Relaxed structures: C2/c Ta2O5(111) on Pca21 HfO2(100)

1 cell of Ta2O5(111) on 2 of HfO2(100), with [01-1] along [011]; the film is strained by +5.0% and −3.9% in the plane and −1.6% along its normal. The learned potential PET-MAD placed the film on the substrate, for up to three pairs of terminations. DFT then relaxed up to 6 Å on each side of the interface, with the rest of the substrate held and the rest of the film rigid, and the same atoms of each slab alone.

The interface (28 Hf, 116 O and 24 Ta atoms), relaxed in r2SCAN+rVV10:
168
Lattice="5.0147 5.0371 0 -5.0147 5.0371 0 0 0 51.2" pbc="T T F"
O 0.014 3.817 6.708
O 0.014 8.854 6.708
O -2.552 6.164 6.893
O 2.463 6.164 6.893
Hf 1.203 2.534 7.642
Hf 1.203 7.571 7.642
Hf -1.223 4.989 7.824
Hf 3.792 4.989 7.824
O -2.295 3.434 8.51
O 2.72 3.434 8.51
O 0.083 1.286 8.759
O 0.083 6.323 8.759
O 0.109 3.794 9.298
O 0.11 8.831 9.298
O -2.277 5.881 9.636
O 2.738 5.881 9.636
Hf -1.196 2.518 10.232
Hf -1.197 7.554 10.232
Hf -3.836 5.009 10.557
Hf 1.179 5.009 10.557
O -2.835 3.27 11.129
O 2.18 3.27 11.129
O -0.183 1.26 11.549
O -0.183 6.297 11.549
O -0.191 3.772 11.856
O -0.191 8.809 11.856
O -2.869 5.731 12.344
O 2.146 5.731 12.344
Hf 1.165 2.522 12.862
Hf 1.165 7.559 12.862
Hf -1.165 5.04 13.203
Hf 3.85 5.04 13.203
O -2.146 3.213 13.722
O 2.869 3.213 13.722
O 0.203 1.261 14.259
O 0.203 6.298 14.259
O 0.203 3.779 14.418
O 0.203 8.816 14.418
O -2.146 5.731 14.955
O 2.869 5.731 14.955
Hf -1.165 2.521 15.473
Hf -1.165 7.559 15.473
Hf -3.849 5.04 15.815
Hf 1.165 5.04 15.815
O -2.869 3.213 16.333
O 2.146 3.213 16.333
O -0.203 1.261 16.87
O -0.203 6.298 16.87
O -0.203 3.779 17.029
O -0.203 8.816 17.029
O -2.869 5.731 17.567
O 2.146 5.731 17.567
Hf 1.165 2.522 18.085
Hf 1.165 7.559 18.085
Hf -1.165 5.04 18.426
Hf 3.85 5.04 18.426
O -2.146 3.213 18.944
O 2.869 3.213 18.944
O 0.197 1.259 19.444
O 0.202 6.293 19.459
O 0.197 3.787 19.714
O 0.174 8.817 19.703
O -2.159 5.764 20.146
O 2.85 5.761 20.201
Hf -1.181 2.52 20.714
Hf -1.162 7.521 20.729
Hf -3.827 5.049 21.041
Hf 1.173 5.04 21.066
O -2.874 3.231 21.526
O 2.236 3.315 21.62
O -0.158 1.283 21.988
O -0.097 6.323 22.057
O -0.137 3.836 22.453
O -0.145 8.867 22.451
O -2.705 5.887 22.687
O 2.21 5.808 22.957
Hf 1.177 2.431 23.284
Hf 1.279 7.556 23.348
Hf 3.799 4.923 23.741
Hf -1.148 5.122 23.817
O -2.264 3.503 24.112
O 2.531 3.426 24.378
O 0.258 1.058 24.464
O -0.236 7.014 24.637
O -0.039 4.481 25.458
O -2.442 6.033 25.476
O 4.271 4.377 25.852
Ta -1.496 7.643 26.122
Ta -4.077 5.382 26.344
O -3.322 3.658 26.396
O -0.435 1.908 26.635
O 1.88 5.97 26.723
O 1.961 3.292 27.091
Ta 0.59 4.619 27.194
Ta -2.067 2.391 27.347
O -0.563 6.774 27.509
O -1.173 4.101 28.076
O -3.51 5.63 28.111
O 1.54 8.024 28.839
O -1.395 1.412 28.935
O 1.005 5.335 29.208
Ta -2.727 4.668 29.633
Ta -0.096 7.147 29.566
O -1.399 8.622 29.562
O 0.873 2.763 30.014
O -1.523 6.005 30.097
Ta 2.036 4.143 30.487
Ta -0.573 1.602 30.577
O -4.273 5.176 30.603
O -1.645 3.399 30.843
O 0.597 7.314 31.261
O 2.812 5.79 31.397
O 0.506 4.744 31.977
O 2.722 3.22 32.115
O -0.05 2.099 32.532
Ta -1.135 3.961 32.806
O -2.443 5.401 32.827
Ta 1.337 6.395 32.861
O -2.571 2.774 33.316
O -0.126 9.543 33.31
Ta -4.035 5.92 33.762
O -0.255 6.916 33.795
Ta -1.563 8.356 33.82
O 2.369 5.181 34.091
O -0.404 4.06 34.51
O 1.811 2.536 34.646
O -0.495 1.49 35.226
O -3.294 5.003 35.364
O -1.051 8.919 35.781
Ta 0.336 3.14 36.11
Ta 2.879 5.744 36.054
O 1.57 7.183 36.075
O 1.443 4.557 36.565
O -1.127 6.288 36.558
O -1.256 3.661 37.044
Ta -0.022 7.703 37.011
Ta -2.564 5.101 37.069
O 1.367 1.927 37.34
O 3.609 5.842 37.758
O -4.205 4.318 37.894
O -1.496 8.309 38.474
O 0.72 6.785 38.613
O -2.052 5.664 39.03
Ta 1.871 2.506 39.346
O 0.578 3.935 39.373
Ta 4.329 4.926 39.389
O 0.465 1.285 39.825
O -2.062 3.046 39.888
Ta -1.032 4.53 40.258
O 2.751 5.48 40.32
Ta 1.406 6.954 40.278
O 0.379 8.712 40.535
O -2.371 7.604 41.03
O -0.106 6.096 41.182
O -2.43 5.056 41.74
O -0.116 3.565 41.923
O 2.061 7.469 42.315
O -0.441 0.584 42.511
Ta -4.033 4.249 42.689
Ta -1.692 6.739 42.73
O -0.445 8.04 43.132
Ta 3.185 6.428 43.385
O 1.864 2.448 43.633
Ta 0.398 3.864 43.614
O -0.695 5.397 43.825
O 2.015 5.114 43.984
O -3.439 4.563 44.287
O -0.855 2.596 44.467

The strained slab of C2/c Ta2O5(111) alone (60 O and 24 Ta atoms), relaxed in r2SCAN+rVV10:
84
Lattice="5.0147 5.0371 0 -5.0147 5.0371 0 0 0 33.6" pbc="T T F"
O -2.826 6.478 7.268
O -0.226 4.51 7.459
O -0.697 8.99 7.781
O -2.981 3.678 7.912
O -0.527 1.603 8.105
Ta -4.084 5.208 8.111
Ta -1.866 7.673 8.372
O 1.781 6.07 8.612
Ta -1.988 2.343 8.998
Ta 0.359 4.828 9.059
O 1.756 3.433 9.262
O -0.727 6.637 9.441
O -3.567 5.51 9.803
O -1.258 4.02 10
O 1.437 8.014 10.551
O -1.307 1.476 10.703
O 0.957 5.399 11.207
O -1.42 8.639 11.405
Ta -2.647 4.538 11.477
Ta -0.082 7.166 11.456
O 0.86 2.745 11.924
O -1.623 6.027 11.856
Ta 2.007 4.143 12.343
Ta -0.546 1.514 12.394
O -4.266 5.124 12.364
O -1.635 3.406 12.706
O 0.607 7.321 13.125
O 2.821 5.797 13.261
O 0.516 4.751 13.841
O 2.732 3.227 13.979
O -0.04 2.106 14.396
Ta -1.125 3.968 14.669
O -2.434 5.407 14.69
Ta 1.347 6.402 14.725
O -2.562 2.781 15.18
O -0.116 9.549 15.173
Ta -4.026 5.927 15.626
O -0.245 6.923 15.659
Ta -1.554 8.362 15.684
O 2.378 5.188 15.955
O -0.395 4.066 16.373
O 1.82 2.542 16.509
O -0.486 1.496 17.089
O -3.284 5.01 17.228
O -1.042 8.925 17.645
Ta 2.888 5.75 17.918
O 1.579 7.19 17.939
Ta 0.345 3.147 17.973
O 1.452 4.564 18.428
O -1.118 6.294 18.422
O -1.247 3.668 18.907
Ta -2.555 5.108 18.932
Ta -0.012 7.71 18.874
O 1.377 1.933 19.203
O 3.618 5.849 19.622
O -4.196 4.324 19.758
O -1.487 8.316 20.338
O 0.729 6.792 20.476
O -2.043 5.671 20.893
Ta 1.88 2.513 21.209
O 0.588 3.942 21.237
Ta 4.338 4.933 21.253
O 0.474 1.292 21.689
O -2.052 3.053 21.752
Ta -1.022 4.537 22.122
Ta 1.416 6.961 22.142
O 2.76 5.487 22.183
O 0.388 8.719 22.399
O -2.362 7.611 22.894
O -0.096 6.102 23.046
O -2.421 5.063 23.604
O -0.106 3.571 23.787
O 2.07 7.475 24.179
O -0.432 0.591 24.375
Ta -4.024 4.255 24.552
Ta -1.682 6.746 24.593
O -0.436 8.047 24.995
Ta 3.194 6.435 25.249
O 1.873 2.455 25.496
Ta 0.407 3.87 25.478
O -0.686 5.403 25.689
O 2.025 5.121 25.848
O -3.43 4.57 26.151
O -0.846 2.603 26.331
